Relaxed structures from a DFT study of gaseous HfCl3I; name: trichloroiodohafnium

They can include metastable forms and fragments. An ion may have rearranged or come apart. Learned potentials proposed many of the starting structures.

The cation of HfCl3I (3 Cl, 1 Hf and 1 I atoms, charge +1, doublet), relaxed in ωB97X-D3(BJ):
5
pbc="F F F"
Hf 0.301 0.068 0.051
Cl 1.82 -1.227 -1.044
Cl 0.814 2.281 0.184
Cl -0.688 -0.863 1.902
I -2.247 -0.259 -1.093

The anion of HfCl3I (3 Cl, 1 Hf and 1 I atoms, charge -1, doublet), relaxed in ωB97X-D3(BJ):
5
pbc="F F F"
Hf 0.022 0.058 -0.061
Cl -2.203 0.943 -0.306
Cl 1.239 2.114 -0.316
Cl 1.52 -1.381 -1.279
I -0.578 -1.733 1.963
